Relaxed point defects in AgGaMg2Te4 (I-42m)

Each is one defect in a periodic cell, named by the atoms that it adds and removes. Nearby atoms may have rearranged, and its site needn't be the most stable one. Unless it was free, the lattice is the bulk crystal's, which may come from another functional.

Si in place of one Ga atom (Ag6Ga5Mg12SiTe24, charge -1), relaxed in r2SCAN+rVV10:
48
Lattice="3.2017 -9.6051 -6.1992 3.2017 9.6051 -6.1992 9.6051 -3.2017 6.1992" pbc="T T T"
Ag 6.388 -0.006 -12.312
Mg 6.609 -3.19 -9.236
Mg 9.554 -0.197 -9.221
Te 4.937 -4.894 -7.724
Te 4.916 1.503 -7.715
Te 7.792 -1.415 -7.625
Ag 9.531 -3.105 -6.383
Ga 6.405 -6.425 -6.159
Ga 12.816 -0.013 -6.191
Si 5.354 1.062 -5.143
Te 4.888 -1.528 -4.777
Te 7.951 1.473 -4.802
Te 4.907 4.814 -4.758
Te 7.968 -4.861 -4.731
Te 11.294 -1.574 -4.722
Te 4.921 -7.97 -4.641
Te 14.372 -4.942 -4.634
Mg 6.44 -3.157 -3.162
Mg 9.591 -0.031 -3.155
Mg 3.244 -6.412 -3.078
Mg 9.575 -6.43 -3.114
Mg 12.824 -3.223 -3.084
Mg 3.221 -0.06 -3.116
Mg 6.469 3.132 -3.13
Mg 9.621 6.37 -3.088
Te 11.081 1.703 -1.568
Te 11.158 -11.151 -1.49
Te 8.076 -8.14 -1.527
Te 4.769 -4.682 -1.549
Te 11.108 -4.74 -1.518
Te 1.661 -1.673 -1.461
Te 8.086 -1.667 -1.502
Te 4.714 1.668 -1.492
Te 8.067 4.727 -1.484
Ag 12.772 0.02 -0.152
Ag 6.424 -6.39 -0.073
Ag 12.813 -6.439 -0.076
Ga 3.226 -3.214 0.005
Ga 9.612 -3.199 0.004
Ag 6.405 0.022 -0.012
Ga 9.618 3.225 0.011
Te 11.175 -8.093 1.492
Te 8.1 -4.755 1.495
Te 4.78 -1.697 1.487
Te 11.145 -1.665 1.482
Te 8.094 1.667 1.505
Mg 9.65 -6.418 3.099
Mg 9.629 -0.003 3.113

Si in place of one Ga atom (Ag16Ga15Mg32SiTe64, charge +1), relaxed in r2SCAN+rVV10:
128
Lattice="0 -12.8069 -12.3983 -12.8069 0 -12.3983 12.8069 0 -12.3983" pbc="T T T"
Te -1.489 -11.315 -32.431
Si 0.002 -12.804 -30.997
Te 1.486 -11.316 -29.555
Te -4.886 -11.278 -29.511
Te -1.524 -7.919 -29.508
Mg -3.217 -12.762 -27.89
Mg -0.038 -9.587 -27.886
Te -8.075 -11.136 -26.293
Te -1.668 -11.134 -26.284
Te 4.716 -11.126 -26.309
Te -4.728 -8.073 -26.296
Te 1.679 -8.088 -26.309
Te -1.668 -4.727 -26.29
Ag 0.004 -12.802 -24.792
Ag 6.405 -12.792 -24.8
Ga -3.209 -9.593 -24.79
Ga 3.196 -9.609 -24.789
Ag 0.014 -6.401 -24.8
Te -11.135 -11.135 -23.304
Te -4.729 -11.134 -23.298
Te 1.672 -11.132 -23.292
Te 8.094 -11.126 -23.277
Te -8.079 -8.075 -23.293
Te -1.67 -8.073 -23.297
Te 4.727 -8.075 -23.308
Te -4.728 -4.727 -23.292
Te 1.678 -4.709 -23.278
Te -1.669 -1.664 -23.304
Mg -9.587 -12.765 -21.7
Mg -3.194 -12.801 -21.692
Mg -12.769 -9.592 -21.703
Mg -6.394 -9.595 -21.696
Mg -0.001 -9.607 -21.692
Mg 6.392 -9.604 -21.699
Mg -3.204 -6.405 -21.693
Mg 3.2 -6.41 -21.699
Mg -0.037 -3.21 -21.701
Mg -3.217 -0.037 -21.7
Te -7.92 -11.278 -20.08
Te -1.524 -11.276 -20.092
Te 4.871 -11.275 -20.097
Te -11.285 -7.919 -20.086
Te -4.869 -7.932 -20.083
Te 1.532 -7.935 -20.097
Te 7.934 -7.93 -20.109
Te -7.933 -4.868 -20.084
Te -1.522 -4.876 -20.079
Te 4.878 -4.87 -20.108
Te -4.879 -1.526 -20.077
Te 1.493 -1.486 -20.033
Ga -6.373 -12.802 -18.594
Ag -9.599 -9.589 -18.635
Ag -3.191 -9.606 -18.602
Ag 3.197 -9.611 -18.604
Ag 9.59 -9.585 -18.577
Ga -6.404 -6.403 -18.599
Ga 0.003 -6.425 -18.598
Ga 6.405 -6.402 -18.595
Ag -3.214 -3.218 -18.615
Ag 3.227 -3.211 -18.577
Te -1.485 -1.482 -17.153
Te -4.867 -11.27 -17.093
Te 1.524 -11.279 -17.101
Te -7.935 -7.931 -17.088
Te -1.525 -7.931 -17.093
Te 4.872 -7.931 -17.107
Te -11.279 -4.866 -17.095
Te -4.879 -4.876 -17.08
Te 1.526 -4.876 -17.114
Te 7.933 -4.869 -17.109
Te -7.935 -1.527 -17.094
Te 4.886 -1.517 -17.107
Mg -3.194 -12.805 -15.499
Mg 3.196 -12.801 -15.501
Mg -6.394 -9.601 -15.493
Mg 0.004 -9.608 -15.5
Mg 6.397 -9.597 -15.495
Mg -9.606 -6.39 -15.494
Mg -3.199 -6.412 -15.49
Mg 3.206 -6.404 -15.497
Mg 9.6 -6.391 -15.495
Mg -6.415 -3.198 -15.49
Mg 0.041 -3.213 -15.488
Mg 6.411 -3.202 -15.494
Mg 3.216 -0.031 -15.489
Te -1.667 -11.134 -13.899
Te -4.726 -8.077 -13.88
Te 1.673 -8.074 -13.895
Te -8.079 -4.726 -13.881
Te -1.675 -4.712 -13.912
Te 4.732 -4.727 -13.897
Te -11.134 -1.666 -13.9
Te -4.712 -1.673 -13.914
Te 1.673 -1.663 -13.887
Te 8.079 -1.666 -13.892
Ag 0.004 -12.804 -12.418
Ga -3.191 -9.613 -12.403
Ga 3.212 -9.595 -12.405
Ag -6.403 -6.403 -12.405
Ag -0.01 -6.403 -12.407
Ag 6.404 -6.402 -12.402
Ga -9.613 -3.191 -12.404
Ga -3.19 -3.189 -12.394
Ga 3.213 -3.206 -12.393
Ga 9.599 -3.207 -12.402
Ag -6.402 -0.011 -12.405
Te -1.677 -8.091 -10.884
Te -4.725 -4.725 -10.914
Te 1.67 -4.725 -10.902
Te -8.093 -1.675 -10.883
Te -1.67 -1.666 -10.897
Te 4.73 -1.666 -10.899
Mg -3.198 -6.39 -9.304
Mg 3.207 -6.391 -9.299
Mg -6.389 -3.196 -9.304
Mg 0.003 -3.191 -9.295
Mg 6.398 -3.203 -9.296
Mg 3.196 0.001 -9.294
Te -1.529 -4.865 -7.7
Te -4.868 -1.525 -7.699
Te 1.529 -1.525 -7.693
Ga -0.001 -6.374 -6.199
Ag -3.195 -3.194 -6.206
Ag 3.199 -3.196 -6.204
Ga 0.001 0.001 -6.2
Ga 6.379 0 -6.2
Te -1.526 -1.523 -4.701
Mg -0.002 -3.193 -3.101

Si in place of one Ga atom (Ag16Ga15Mg32SiTe64, atomic moments summing to 0.6 μB), relaxed in r2SCAN+rVV10:
128
Lattice="0 -12.8069 -12.3983 -12.8069 0 -12.3983 12.8069 0 -12.3983" pbc="T T T"
Te -1.549 -11.257 -32.496
Te -4.882 -11.284 -29.492
Te 1.559 -11.248 -29.502
Te -1.524 -7.925 -29.491
Mg 3.204 -12.799 -27.893
Mg -6.406 -9.608 -27.886
Mg 0.006 -9.602 -27.895
Mg -3.2 -6.399 -27.888
Te -8.081 -11.136 -26.285
Te -1.671 -11.138 -26.303
Te 4.734 -11.134 -26.291
Te -4.728 -8.077 -26.29
Te 1.675 -8.073 -26.293
Te -1.672 -4.725 -26.285
Ga -9.609 -9.611 -24.784
Ga -3.197 -9.611 -24.802
Ga 3.2 -9.607 -24.8
Ag 0 -6.407 -24.804
Ga -3.197 -3.197 -24.785
Te -11.136 -11.139 -23.282
Te -4.726 -11.132 -23.3
Te 1.674 -11.133 -23.3
Te 8.073 -11.13 -23.305
Te -8.08 -8.079 -23.294
Te -1.676 -8.08 -23.302
Te 4.726 -8.078 -23.304
Te -4.728 -4.728 -23.294
Te 1.677 -4.734 -23.306
Te -1.669 -1.668 -23.286
Mg 9.598 -12.8 -21.7
Mg -6.401 -9.605 -21.697
Mg 0 -9.605 -21.698
Mg 6.399 -9.606 -21.701
Mg -3.201 -6.406 -21.696
Mg 3.2 -6.407 -21.699
Mg 0.007 -3.209 -21.703
Te -7.927 -11.283 -20.097
Te -1.528 -11.278 -20.095
Te 4.876 -11.278 -20.093
Te -11.281 -7.93 -20.096
Te -4.877 -7.931 -20.096
Te 1.529 -7.934 -20.094
Te 7.927 -7.928 -20.1
Te -7.929 -4.876 -20.096
Te -1.521 -4.879 -20.098
Te 4.881 -4.879 -20.099
Te 1.55 -1.552 -20.095
Te -4.876 -1.525 -20.097
Ag -9.586 -9.59 -18.623
Ag -3.204 -9.604 -18.606
Ag 3.202 -9.606 -18.602
Ag 9.585 -9.587 -18.583
Ga -6.404 -6.405 -18.594
Ga 0 -6.408 -18.598
Ga 6.403 -6.405 -18.593
Ag -3.218 -3.224 -18.625
Ag 3.224 -3.223 -18.58
Si -0.002 -0.004 -18.584
Te -4.877 -11.278 -17.099
Te 1.525 -11.28 -17.098
Te -7.932 -7.933 -17.1
Te -1.529 -7.932 -17.099
Te 4.876 -7.932 -17.093
Te -11.28 -4.875 -17.1
Te -4.876 -4.876 -17.101
Te 1.522 -4.881 -17.092
Te 7.929 -4.875 -17.094
Te -1.563 -1.567 -17.098
Te -7.932 -1.53 -17.099
Te 4.881 -1.523 -17.09
Mg -3.202 -12.804 -15.495
Mg -6.406 -9.605 -15.498
Mg -0.002 -9.605 -15.495
Mg -9.605 -6.406 -15.5
Mg -3.203 -6.401 -15.499
Mg 3.199 -6.407 -15.488
Mg -12.806 -3.202 -15.495
Mg -6.4 -3.203 -15.499
Mg -0.007 -3.209 -15.49
Mg 6.406 -3.2 -15.487
Mg -9.605 -0.001 -15.496
Mg -3.207 -0.009 -15.494
Te -1.672 -11.135 -13.891
Te -4.731 -8.075 -13.899
Te 1.674 -8.082 -13.886
Te -8.075 -4.733 -13.901
Te -1.675 -4.736 -13.889
Te 4.73 -4.731 -13.89
Te -11.132 -1.673 -13.893
Te -4.734 -1.674 -13.89
Te 1.671 -1.67 -13.902
Te 8.083 -1.671 -13.886
Ga -3.204 -9.604 -12.404
Ag -6.403 -6.404 -12.407
Ag 0.001 -6.403 -12.404
Ag 6.405 -6.405 -12.4
Ga -9.601 -3.207 -12.405
Ga -3.201 -3.202 -12.399
Ga 3.198 -3.198 -12.403
Ag -6.402 0 -12.403
Ag 0 0 -12.406
Ag 6.401 -0.002 -12.405
Te -1.678 -8.075 -10.906
Te -4.729 -4.729 -10.903
Te 1.675 -4.727 -10.901
Te -8.075 -1.678 -10.908
Te -1.676 -1.674 -10.902
Te 4.726 -1.675 -10.902
Mg -0.005 -9.597 -9.302
Mg -3.2 -6.4 -9.3
Mg 3.201 -6.401 -9.298
Mg -6.4 -3.2 -9.301
Mg -0.001 -3.2 -9.3
Mg 6.402 -3.201 -9.298
Mg -9.597 -0.009 -9.3
Mg -3.202 -0.001 -9.298
Mg 3.201 0.001 -9.299
Te -1.527 -4.873 -7.696
Te -4.874 -1.529 -7.695
Te 1.529 -1.529 -7.696
Ga 0.001 -6.401 -6.2
Ag -3.201 -3.202 -6.204
Ag 3.204 -3.205 -6.207
Ga -6.401 0 -6.199
Ga 0 -0.001 -6.2
Ga 6.401 -0.003 -6.2
Te -1.527 -1.527 -4.698
Ag 0.004 -0.001 -0.004

Si in place of one Ga atom (Ag6Ga5Mg12SiTe24, charge -1), relaxed in HSE06:
48
Lattice="3.2017 -9.6051 -6.1992 3.2017 9.6051 -6.1992 9.6051 -3.2017 6.1992" pbc="T T T"
Ag 6.391 -0.005 -12.316
Mg 6.444 3.186 -9.271
Mg 6.614 -3.188 -9.244
Mg 9.549 -0.199 -9.222
Te 4.944 -4.894 -7.732
Te 4.933 1.484 -7.696
Te 7.786 -1.41 -7.626
Ag 9.531 -3.102 -6.384
Ga 6.403 -6.425 -6.163
Ga 12.814 -0.013 -6.192
Si 5.354 1.064 -5.138
Te 4.902 -1.505 -4.773
Te 7.929 1.462 -4.798
Te 4.913 4.803 -4.76
Te 7.962 -4.866 -4.727
Te 11.3 -1.57 -4.714
Te 4.925 -7.964 -4.636
Te 14.366 -4.946 -4.634
Mg 6.438 -3.157 -3.164
Mg 9.589 -0.032 -3.159
Mg 9.577 -6.43 -3.115
Mg 12.832 -3.223 -3.081
Mg 3.221 -0.057 -3.114
Mg 6.468 3.138 -3.132
Mg 9.614 6.368 -3.089
Te 4.759 -4.679 -1.55
Te 11.075 1.708 -1.572
Te 11.147 -11.146 -1.496
Te 8.078 -8.144 -1.532
Te 11.106 -4.732 -1.52
Te 1.67 -1.678 -1.466
Te 8.092 -1.674 -1.507
Te 4.712 1.676 -1.506
Te 8.07 4.721 -1.489
Ag 12.774 0.02 -0.161
Ag 6.417 -6.393 -0.069
Ag 12.817 -6.434 -0.068
Ga 3.223 -3.215 0.008
Ga 9.613 -3.198 0.007
Ag 6.407 0.025 -0.01
Ga 9.613 3.227 0.008
Te 11.169 -8.1 1.5
Te 8.1 -4.748 1.499
Te 4.777 -1.7 1.487
Te 11.155 -1.671 1.48
Te 8.104 1.671 1.513
Mg 9.649 -6.415 3.099
Mg 9.634 -0.009 3.11

Si in place of one Ga atom (Ag6Ga5Mg12SiTe24, atomic moments summing to 0.6 μB), relaxed in HSE06:
48
Lattice="3.2017 -9.6051 -6.1992 3.2017 9.6051 -6.1992 9.6051 -3.2017 6.1992" pbc="T T T"
Ag 6.402 -0.001 -12.384
Mg 6.406 -3.212 -9.309
Te 4.884 -4.887 -7.707
Te 7.946 -1.549 -7.709
Te 4.854 1.547 -7.707
Ga 6.403 -6.409 -6.2
Ag 9.614 -3.22 -6.186
Si 6.399 -0.006 -6.214
Te 4.881 -7.926 -4.688
Te 7.922 -4.884 -4.692
Te 14.324 -4.877 -4.683
Te 4.873 -1.536 -4.692
Te 11.269 -1.516 -4.703
Te 7.933 1.527 -4.703
Te 4.89 4.877 -4.702
Mg 6.408 -9.617 -3.108
Mg 3.192 -6.398 -3.108
Mg 9.603 -6.405 -3.099
Mg 6.399 -3.21 -3.094
Mg 12.792 -3.192 -3.105
Mg 3.196 -0.01 -3.097
Mg 9.605 0.003 -3.095
Mg 6.403 3.198 -3.102
Mg 12.805 3.198 -3.1
Mg 9.603 6.401 -3.101
Te 11.124 -11.132 -1.501
Te 8.078 -8.088 -1.51
Te 4.717 -4.73 -1.503
Te 11.125 -4.72 -1.504
Te 1.67 -1.681 -1.497
Te 8.084 -1.684 -1.509
Te 4.721 1.676 -1.51
Te 11.125 1.684 -1.497
Te 8.082 4.72 -1.505
Ga 9.602 -9.606 -0.002
Ag 6.411 -6.398 -0.004
Ag 12.805 -6.41 -0.009
Ga 3.204 -3.199 -0.003
Ga 9.606 -3.199 0.002
Ag 6.41 0.004 -0.004
Ag 12.793 0.01 0.02
Ga 9.604 3.205 0.001
Te 11.124 -8.077 1.496
Te 8.085 -4.722 1.505
Te 4.736 -1.678 1.494
Te 11.127 -1.68 1.513
Te 8.081 1.682 1.506
Mg 9.598 -0.002 3.101
